Relaxed surfaces of Zr5Sn4 (P63/mcm)

Miller indices refer to the conventional cell with roughly a = 8.8 Å, c = 6.0 Å. A slab's termination, or an adsorbate's site, needn't be the most stable one. Unless it was free, the lattice is the bulk crystal's, which may come from another functional.

A (10-10) slab (16 Sn and 20 Zr atoms), relaxed in r2SCAN with the first 12 atoms held:
36
Lattice="5.9579 0 0 0 8.8249 0 0 0 28.1481" pbc="T T F"
Sn 1.489 2.703 12.182
Sn 4.468 6.122 12.182
Zr 0 0 12.595
Zr 2.979 0 12.595
Zr 4.468 3.179 13.005
Zr 1.489 5.646 13.005
Sn 4.468 0.994 15.143
Zr 1.489 1.945 15.143
Sn 0 4.412 15.143
Sn 2.979 4.412 15.143
Zr 4.468 6.88 15.143
Sn 1.489 7.831 15.143
Sn 0 0 7.012
Sn 2.979 0 7.012
Sn 1.489 3.354 7.638
Sn 4.468 5.471 7.638
Zr 4.468 2.44 7.689
Zr 1.489 6.385 7.689
Zr 1.489 1.1 9.582
Zr 4.468 7.725 9.582
Zr 0 4.412 10.111
Zr 2.979 4.412 10.111
Sn 4.468 1.69 10.492
Sn 1.489 7.135 10.492
Zr 4.468 3.093 17.359
Zr 1.489 5.732 17.359
Zr 0 0 17.758
Zr 2.979 0 17.758
Sn 1.489 2.729 17.976
Sn 4.468 6.096 17.976
Zr 0 4.412 19.993
Zr 2.979 4.412 19.993
Sn 4.468 1.755 20.337
Sn 1.489 7.07 20.337
Zr 1.489 1.18 20.386
Zr 4.468 7.645 20.386

A (10-10) slab (16 Sn and 20 Zr atoms), relaxed in r2SCAN:
36
Lattice="5.9579 0 0 0 8.8249 0 0 0 28.5633" pbc="T T F"
Sn 1.489 2.589 7.468
Sn 4.468 6.236 7.468
Zr 0 0 8.127
Zr 2.979 0 8.127
Zr 4.468 3.046 8.203
Zr 1.489 5.779 8.203
Sn 0 4.412 10.283
Sn 2.979 4.412 10.283
Sn 4.468 1.041 10.545
Sn 1.489 7.784 10.545
Zr 1.489 1.924 10.588
Zr 4.468 6.901 10.588
Zr 4.468 3.274 12.544
Zr 1.489 5.551 12.544
Zr 0 0 13.028
Zr 2.979 0 13.028
Sn 1.489 2.681 13.481
Sn 4.468 6.144 13.481
Sn 4.468 1.732 15.083
Sn 1.489 7.093 15.083
Zr 0 4.412 15.536
Zr 2.979 4.412 15.536
Zr 1.489 1.139 16.019
Zr 4.468 7.686 16.019
Zr 4.468 2.488 17.975
Sn 1.489 3.371 18.019
Sn 4.468 5.454 18.019
Zr 1.489 6.337 17.975
Sn 0 0 18.281
Sn 2.979 0 18.281
Zr 1.489 1.366 20.36
Zr 0 4.412 20.437
Zr 2.979 4.412 20.437
Zr 4.468 7.459 20.36
Sn 4.468 1.824 21.095
Sn 1.489 7.001 21.095

A (11-22) slab (40 Sn and 50 Zr atoms), relaxed in r2SCAN:
90
Lattice="10.6478 0 0 0 15.2852 0 0 0 26.2322" pbc="T T F"
Sn 8.657 7.643 7.431
Sn 3.652 0 7.504
Sn 6.841 0 7.611
Sn 6.305 4.798 7.857
Sn 6.305 10.487 7.857
Zr 1.617 2 7.984
Zr 1.617 13.285 7.984
Zr 8.39 2.513 8.271
Sn 0.207 4.632 8.308
Zr 3.258 5.018 8.289
Zr 0.804 7.643 8.262
Zr 3.258 10.267 8.289
Sn 0.207 10.653 8.308
Zr 8.39 12.773 8.271
Zr 5.96 7.643 8.486
Sn 10.248 0 8.674
Zr 5.105 2.278 8.862
Zr 5.105 13.007 8.862
Sn 3.327 7.643 9.809
Zr 8.462 5.589 9.928
Zr 8.462 9.696 9.928
Zr 7.895 0 10.527
Sn 2.762 2.956 10.5
Sn 2.762 12.33 10.5
Zr 2.182 0 10.587
Sn 5.024 0 10.59
Zr 10.307 2.536 10.595
Zr 10.307 12.75 10.595
Zr 4.95 5.12 10.719
Sn 10.243 7.643 10.73
Zr 4.95 10.165 10.719
Sn 7.253 3.022 10.973
Sn 7.253 12.264 10.973
Zr 1.542 5.519 11.155
Zr 1.542 9.766 11.155
Sn 6.759 7.643 11.354
Sn 10.409 0 12.416
Zr 4.797 2.112 12.596
Zr 4.797 13.173 12.596
Sn 9.73 4.686 12.757
Zr 4.219 7.643 12.836
Sn 9.73 10.6 12.757
Sn 6.667 0 13.116
Zr 1.343 2.561 13.116
Zr 6.667 5.115 13.116
Sn 1.343 7.643 13.116
Zr 6.667 10.171 13.116
Zr 1.343 12.724 13.116
Zr 9.116 7.643 13.397
Sn 3.604 4.686 13.475
Sn 3.604 10.6 13.475
Zr 8.538 2.112 13.636
Zr 8.538 13.173 13.636
Sn 2.926 0 13.816
Sn 6.576 7.643 14.878
Zr 1.145 5.519 15.077
Zr 1.145 9.766 15.077
Sn 6.081 3.022 15.259
Sn 6.081 12.264 15.259
Zr 8.385 5.12 15.514
Sn 3.091 7.643 15.503
Zr 8.385 10.165 15.514
Zr 0.505 0 15.645
Sn 8.31 0 15.642
Zr 3.028 2.536 15.637
Zr 3.028 12.75 15.637
Zr 5.44 0 15.705
Sn 10.573 2.956 15.732
Sn 10.573 12.33 15.732
Zr 4.873 5.589 16.304
Zr 4.873 9.696 16.304
Sn 10.008 7.643 16.423
Zr 8.23 2.278 17.37
Zr 8.23 13.007 17.37
Sn 3.087 0 17.558
Zr 7.374 7.643 17.746
Sn 2.48 4.632 17.924
Zr 10.077 5.018 17.943
Zr 10.077 10.267 17.943
Sn 2.48 10.653 17.924
Zr 4.944 2.513 17.961
Zr 1.883 7.643 17.971
Zr 4.944 12.773 17.961
Zr 1.07 2 18.248
Zr 1.07 13.285 18.248
Sn 7.03 4.798 18.376
Sn 7.03 10.487 18.376
Sn 6.494 0 18.621
Sn 9.683 0 18.728
Sn 4.678 7.643 18.801

A (0001) slab (32 Sn and 40 Zr atoms), relaxed in r2SCAN:
72
Lattice="8.8249 0 0 0 15.2852 0 0 0 26.9157" pbc="T T F"
Sn 3.035 7.729 7.041
Zr 4.397 2.56 7.776
Zr 0.124 10.129 7.774
Sn 6.114 4.746 8.837
Sn 6.116 10.573 8.801
Sn 5.498 15.265 8.828
Sn 1.666 2.932 8.893
Sn 1.72 12.395 8.872
Zr 3.203 5.507 9.07
Sn 0.901 7.567 9.054
Zr 6.802 7.687 9.145
Zr 3.139 9.786 9.124
Zr 2.574 0.038 9.169
Zr 7.531 2.196 9.179
Zr 7.609 13.06 9.168
Sn 0.022 0.004 10.293
Zr 4.45 12.736 10.322
Zr 8.777 5.054 10.37
Zr 4.431 2.539 10.509
Sn 4.349 7.646 10.476
Zr 8.82 10.202 10.524
Zr 6.406 0.002 11.929
Zr 5.64 5.476 11.941
Zr 5.656 9.821 11.928
Zr 1.237 2.089 11.966
Sn 7.152 2.959 12.027
Sn 2.663 4.674 11.979
Zr 1.894 7.633 12.02
Sn 7.785 7.62 12.005
Sn 2.717 10.629 12
Sn 7.11 12.356 12.014
Zr 1.235 13.187 11.951
Sn 3.46 15.249 11.987
Zr 4.414 2.544 13.42
Sn 4.418 7.653 13.432
Zr 8.818 10.194 13.433
Zr 8.823 5.099 13.496
Zr 4.419 12.734 13.483
Sn 8.819 15.275 13.484
Zr 2.519 0.01 14.896
Sn 5.453 0.023 14.911
Sn 1.749 2.969 14.936
Sn 6.085 4.683 14.889
Zr 3.176 5.554 14.95
Sn 0.953 7.679 14.929
Sn 6.127 10.572 14.902
Sn 1.696 12.298 14.916
Zr 7.598 2.166 14.974
Zr 6.832 7.641 14.987
Zr 3.178 9.741 14.965
Zr 7.582 13.106 14.988
Zr 8.807 5.104 16.406
Zr 4.417 12.726 16.392
Sn 0.064 15.282 16.439
Zr 4.46 2.588 16.545
Sn 4.39 7.638 16.623
Zr 8.788 10.192 16.594
Zr 5.706 5.446 17.737
Zr 1.839 7.605 17.746
Zr 5.629 9.868 17.747
Zr 1.209 2.135 17.845
Zr 1.273 13.142 17.791
Zr 6.435 15.241 17.771
Sn 3.511 0.075 17.861
Sn 2.746 4.711 18.023
Sn 2.693 10.533 18.044
Sn 7.124 2.897 18.079
Sn 7.74 7.663 18.088
Sn 7.121 12.355 18.114
Zr 0.016 5.083 19.14
Zr 4.288 12.799 19.142
Sn 1.377 15.199 19.875

A (10-11) slab (48 Sn and 60 Zr atoms), relaxed in r2SCAN:
108
Lattice="10.6478 0 0 3.3337 16.063 0 0 0 29.0964" pbc="T T F"
Sn 3.501 15.724 7.087
Zr 12.055 14.042 7.922
Zr 5.142 5.98 8.033
Sn 6.879 0.155 8.17
Sn 3.289 8.172 8.178
Zr 1.606 5.622 8.486
Zr 8.579 13.647 8.482
Sn 9.932 3.473 8.648
Sn 6.299 11.47 8.697
Zr 8.786 6.134 9.001
Zr 5.188 14.169 8.962
Zr 6.885 3.147 9.091
Sn 3.881 3.604 9.14
Sn 8.641 8.963 9.097
Zr 3.25 11.161 9.081
Sn 10.868 11.624 9.13
Sn 1.723 0.975 9.206
Zr 9.472 0.706 9.78
Zr 11.507 8.633 9.823
Zr 4.529 0.565 9.878
Zr 5.848 8.753 9.911
Sn 13.384 13.923 10.545
Sn 6.411 5.915 10.619
Zr 3.313 6.305 10.702
Zr 10.295 14.338 10.695
Zr 1.426 3.32 10.96
Zr 8.443 11.321 10.972
Sn 10.893 6.03 11.138
Sn 7.24 14.03 11.162
Sn 7.056 1.283 11.531
Zr 8.606 3.932 11.466
Sn 3.37 9.309 11.528
Zr 4.939 11.956 11.476
Zr 5.209 3.695 12.051
Zr 12.209 11.729 12.058
Sn 3.296 1.542 12.214
Zr 8.47 7.432 12.18
Sn 10.313 9.564 12.201
Zr 4.8 15.449 12.158
Sn 10.305 1.693 12.76
Sn 6.658 9.731 12.787
Zr 4.966 7.118 13.017
Zr 11.962 15.138 13.001
Sn 2.735 4.961 13.376
Zr 12.184 7.675 13.398
Sn 9.725 12.997 13.378
Zr 8.529 15.722 13.392
Zr 10.316 4.653 13.797
Zr 6.662 12.672 13.815
Sn 7.287 5.239 13.929
Sn 3.633 13.274 13.936
Zr 7.881 2.258 14.358
Zr 4.221 10.294 14.351
Sn 11.989 10.304 14.545
Sn 5.003 2.281 14.551
Zr 2.123 2.292 14.745
Zr 9.111 10.327 14.738
Sn 9.705 7.347 15.168
Sn 6.045 15.374 15.16
Zr 6.676 7.933 15.299
Zr 13.664 15.976 15.281
Zr 4.808 4.911 15.698
Sn 3.609 7.625 15.721
Zr 11.797 12.926 15.705
Sn 10.6 15.651 15.718
Zr 1.378 5.467 16.08
Zr 8.363 13.511 16.096
Sn 10.333 2.854 16.309
Sn 6.687 10.892 16.337
Sn 6.678 3.021 16.895
Zr 8.521 5.154 16.917
Sn 3.047 11.043 16.883
Zr 4.878 13.2 16.938
Zr 4.783 0.856 17.038
Zr 11.783 8.89 17.045
Zr 1.405 0.629 17.62
Sn 2.974 3.277 17.569
Zr 8.386 8.653 17.631
Sn 9.936 11.302 17.565
Sn 13.085 14.618 17.934
Sn 6.099 6.555 17.958
Zr 8.549 1.264 18.124
Zr 4.917 9.266 18.136
Zr 3.031 6.28 18.395
Zr 10.03 14.31 18.401
Sn 10.58 6.67 18.478
Sn 6.941 14.725 18.551
Zr 11.143 3.832 19.185
Zr 12.463 12.02 19.218
Zr 5.484 3.952 19.273
Zr 7.52 11.879 19.316
Sn 4.62 11.61 19.89
Sn 6.124 0.961 19.967
Zr 3.094 1.425 20.015
Sn 8.351 3.623 20
Sn 2.462 8.982 19.956
Zr 10.107 9.438 20.006
Zr 8.206 6.451 20.096
Zr 4.49 14.479 20.134
Sn 10.693 1.116 20.399
Sn 7.06 9.112 20.448
Zr 4.738 6.963 20.611
Zr 11.746 15.001 20.615
Sn 3.055 4.414 20.919
Sn 10.113 12.431 20.926
Zr 11.85 6.605 21.064
Zr 8.27 14.607 21.174
Sn 6.177 12.924 22.009

A (30-34) slab (64 Sn and 80 Zr atoms), relaxed in r2SCAN:
144
Lattice="8.8249 0 0 0 35.4121 0 0 0 24.4175" pbc="T T F"
Sn 0.108 3.28 7.126
Sn 8.717 20.986 7.126
Sn 1.582 6.149 7.53
Sn 7.243 23.855 7.53
Sn 7.848 11.697 7.68
Sn 0.976 29.403 7.68
Zr 1.087 0.596 7.804
Zr 7.738 18.302 7.804
Zr 8.817 8.744 7.884
Sn 1.634 17.305 7.927
Zr 0.008 26.45 7.884
Sn 7.191 35.011 7.927
Zr 0.046 14.663 7.955
Zr 8.778 32.369 7.955
Zr 7.475 5.672 8.086
Zr 1.934 11.902 8.149
Zr 1.35 23.378 8.086
Zr 6.891 29.608 8.149
Sn 4.615 12.827 8.274
Sn 4.21 30.533 8.274
Sn 6.124 15.916 8.719
Sn 2.701 33.622 8.719
Sn 5.394 3.633 8.85
Sn 3.431 21.339 8.85
Zr 5.592 10.18 8.912
Zr 3.233 27.886 8.912
Zr 4.434 0.668 9.021
Zr 4.278 6.519 8.956
Sn 2.776 9.256 9.014
Zr 4.391 18.374 9.021
Zr 4.547 24.225 8.956
Sn 6.049 26.962 9.014
Zr 2.452 3.599 9.091
Zr 6.373 21.305 9.091
Zr 3.085 15.135 9.342
Zr 5.74 32.841 9.342
Zr 7.653 1.925 9.891
Zr 1.172 19.631 9.891
Sn 7.014 7.843 10.046
Sn 1.811 25.549 10.046
Sn 0.014 4.499 10.225
Zr 6.822 13.311 10.246
Sn 8.811 22.205 10.225
Zr 2.003 31.017 10.246
Zr 0.049 10.371 10.331
Zr 8.775 28.077 10.331
Zr 8.798 16.276 10.375
Zr 0.027 33.982 10.375
Zr 1.202 7.147 10.456
Sn 0.966 13.361 10.507
Zr 7.623 24.853 10.456
Sn 7.858 31.067 10.507
Sn 1.691 1.189 10.585
Sn 7.133 18.895 10.585
Zr 3.267 11.543 11.197
Zr 5.558 29.249 11.197
Sn 2.679 17.465 11.42
Sn 6.146 35.171 11.42
Zr 4.412 2.328 11.523
Zr 6.319 5.241 11.463
Sn 3.358 5.275 11.549
Zr 4.368 8.232 11.475
Zr 4.413 20.034 11.523
Zr 2.506 22.947 11.463
Sn 5.466 22.981 11.549
Zr 4.457 25.938 11.475
Sn 4.399 14.103 11.604
Sn 4.426 31.809 11.604
Sn 6.161 10.798 11.802
Zr 5.614 16.697 11.757
Sn 2.664 28.504 11.802
Zr 3.211 34.403 11.757
Sn 1.748 9.332 12.615
Sn 7.077 27.038 12.615
Zr 1.202 3.433 12.661
Zr 7.623 21.139 12.661
Sn 8.811 6.027 12.813
Sn 0.014 23.733 12.813
Zr 0 0.096 12.895
Zr 8.78 11.897 12.943
Sn 7.771 14.855 12.869
Zr 0 17.802 12.895
Zr 0.045 29.603 12.943
Sn 1.054 32.561 12.869
Sn 7.091 2.665 12.998
Zr 1.906 14.889 12.954
Sn 1.734 20.371 12.998
Zr 6.919 32.595 12.954
Zr 7.68 8.586 13.221
Zr 1.145 26.292 13.221
Sn 2.721 1.234 13.832
Sn 6.104 18.941 13.832
Sn 5.379 6.769 13.911
Sn 3.446 24.475 13.911
Zr 4.385 3.854 14.043
Zr 5.614 12.982 13.962
Zr 4.44 21.56 14.043
Zr 3.211 30.688 13.962
Zr 4.462 9.759 14.086
Zr 4.363 27.465 14.086
Zr 2.41 6.818 14.172
Sn 4.427 15.631 14.192
Zr 6.415 24.525 14.172
Sn 4.398 33.337 14.192
Sn 2.601 12.286 14.372
Sn 6.224 29.992 14.372
Zr 5.584 0.498 14.527
Zr 3.241 18.204 14.527
Zr 7.498 4.994 15.076
Zr 1.327 22.701 15.076
Zr 6.864 16.53 15.326
Zr 1.961 34.236 15.326
Zr 8.803 1.756 15.396
Sn 7.188 10.874 15.403
Zr 0.022 19.462 15.396
Sn 1.637 28.58 15.403
Zr 1.179 9.95 15.506
Zr 8.69 13.61 15.461
Zr 7.646 27.656 15.506
Zr 0.135 31.316 15.461
Sn 0.981 16.497 15.568
Sn 7.844 34.203 15.568
Sn 1.711 4.214 15.698
Sn 7.114 21.92 15.698
Sn 0.202 7.303 16.143
Sn 8.622 25.009 16.143
Zr 6.346 8.228 16.268
Zr 3.062 14.458 16.331
Zr 2.479 25.934 16.268
Zr 5.763 32.164 16.331
Sn 6.047 2.824 16.491
Zr 4.459 5.467 16.462
Zr 4.405 11.385 16.533
Sn 2.778 20.531 16.491
Zr 4.366 23.173 16.462
Zr 4.42 29.092 16.533
Zr 3.326 1.828 16.614
Zr 5.499 19.534 16.614
Sn 3.436 8.433 16.738
Sn 5.389 26.139 16.738
Sn 5.994 13.981 16.887
Sn 2.831 31.687 16.887
Sn 4.52 16.849 17.292
Sn 4.305 34.556 17.292

A (10-12) slab (32 Sn and 40 Zr atoms), relaxed in r2SCAN:
72
Lattice="8.8249 0 0 0 16.4053 0 0 0 27.0274" pbc="T T F"
Zr 4.438 14.175 7.785
Sn 5.4 0.538 7.993
Zr 2.471 0.528 8.42
Sn 8.619 1.436 8.703
Zr 4.337 3.361 8.669
Sn 4.425 9.548 8.731
Sn 1.658 14.16 8.935
Zr 7.609 15.144 8.939
Sn 2.751 5.923 9.049
Zr 5.505 6.862 9.061
Sn 7.121 4.386 9.583
Sn 6.152 12.548 9.557
Zr 1.316 3.541 10.12
Zr 3.188 11.847 10.07
Zr 8.824 6.779 10.283
Zr 4.4 15.114 10.37
Sn 0.954 9.752 10.575
Zr 6.807 9.695 10.739
Zr 6.423 1.622 10.752
Sn 3.449 1.629 10.961
Zr 8.797 12.643 11.027
Zr 4.448 4.504 11.309
Zr 3.212 7.89 11.344
Zr 1.159 16.127 11.373
Sn 7.145 15.317 11.842
Sn 6.088 7.081 11.89
Sn 4.428 10.356 12.099
Sn 0.016 2.168 12.212
Sn 1.735 5.501 12.515
Sn 2.642 13.703 12.458
Zr 7.611 4.719 12.693
Zr 5.648 12.941 12.657
Zr 8.813 8.005 13.007
Zr 4.444 16.174 13.108
Zr 1.889 10.891 13.379
Sn 7.774 10.918 13.425
Zr 2.524 2.72 13.648
Sn 5.463 2.694 13.602
Zr 8.794 13.843 13.92
Zr 4.425 5.607 14.02
Zr 5.627 8.893 14.335
Zr 7.589 0.671 14.37
Sn 2.677 8.111 14.512
Sn 1.771 16.314 14.569
Sn 4.397 11.444 14.815
Sn 8.81 3.256 14.928
Sn 7.149 6.531 15.137
Sn 6.093 14.7 15.185
Zr 1.201 5.722 15.684
Zr 8.789 9.107 15.719
Zr 3.253 13.891 15.655
Zr 4.441 0.968 16
Sn 0.963 11.983 16.067
Zr 6.43 3.917 16.288
Zr 6.814 11.989 16.275
Sn 3.458 3.86 16.452
Zr 4.414 6.832 16.744
Zr 0.012 14.904 16.657
Zr 3.096 10.071 16.907
Zr 1.224 1.765 16.958
Sn 6.116 9.226 17.444
Sn 7.085 1.064 17.47
Zr 7.733 6.75 17.967
Sn 1.662 7.689 17.978
Zr 5.628 14.873 18.088
Sn 2.754 15.857 18.093
Sn 8.812 4.064 18.296
Sn 4.619 12.175 18.324
Zr 0.075 10.251 18.358
Zr 1.941 13.084 18.607
Sn 7.838 13.073 19.034
Zr 8.8 15.842 19.242

A (11-20) slab (24 Sn and 30 Zr atoms), relaxed in r2SCAN:
54
Lattice="5.9579 0 0 0 15.2852 0 0 0 27.7144" pbc="T T F"
Zr 1.489 0 7.818
Sn 4.468 4.473 7.841
Sn 4.468 10.812 7.841
Sn 4.468 0 8.283
Zr 1.489 5.113 8.358
Zr 1.489 10.172 8.358
Sn 0.014 7.643 8.872
Sn 2.965 7.643 8.872
Zr 0.039 2.487 9.563
Zr 2.94 2.487 9.563
Zr 0.039 12.799 9.563
Zr 2.94 12.799 9.563
Sn 1.489 0 10.658
Zr 4.468 5.753 10.673
Zr 4.468 9.532 10.673
Sn 1.489 4.717 11.206
Sn 1.489 10.568 11.206
Zr 4.468 0 11.379
Zr 1.489 7.643 11.68
Sn 4.468 3.062 12.121
Sn 4.468 12.223 12.121
Zr 1.489 2.202 12.727
Zr 1.489 13.083 12.727
Sn 4.468 7.643 12.946
Sn 0 0 13.857
Sn 2.979 0 13.857
Zr 0 5.111 13.857
Zr 2.979 5.111 13.857
Zr 0 10.174 13.857
Zr 2.979 10.174 13.857
Sn 1.489 7.643 14.768
Zr 4.468 2.202 14.987
Zr 4.468 13.083 14.987
Sn 1.489 3.062 15.593
Sn 1.489 12.223 15.593
Zr 4.468 7.643 16.035
Zr 1.489 0 16.335
Sn 4.468 4.717 16.509
Sn 4.468 10.568 16.509
Zr 1.489 5.753 17.042
Zr 1.489 9.532 17.042
Sn 4.468 0 17.056
Zr 3.018 2.487 18.152
Zr 5.919 2.487 18.152
Zr 3.018 12.799 18.152
Zr 5.919 12.799 18.152
Sn 2.993 7.643 18.842
Sn 5.944 7.643 18.842
Sn 1.489 0 19.432
Zr 4.468 5.113 19.357
Zr 4.468 10.172 19.357
Zr 4.468 0 19.896
Sn 1.489 4.473 19.873
Sn 1.489 10.812 19.873
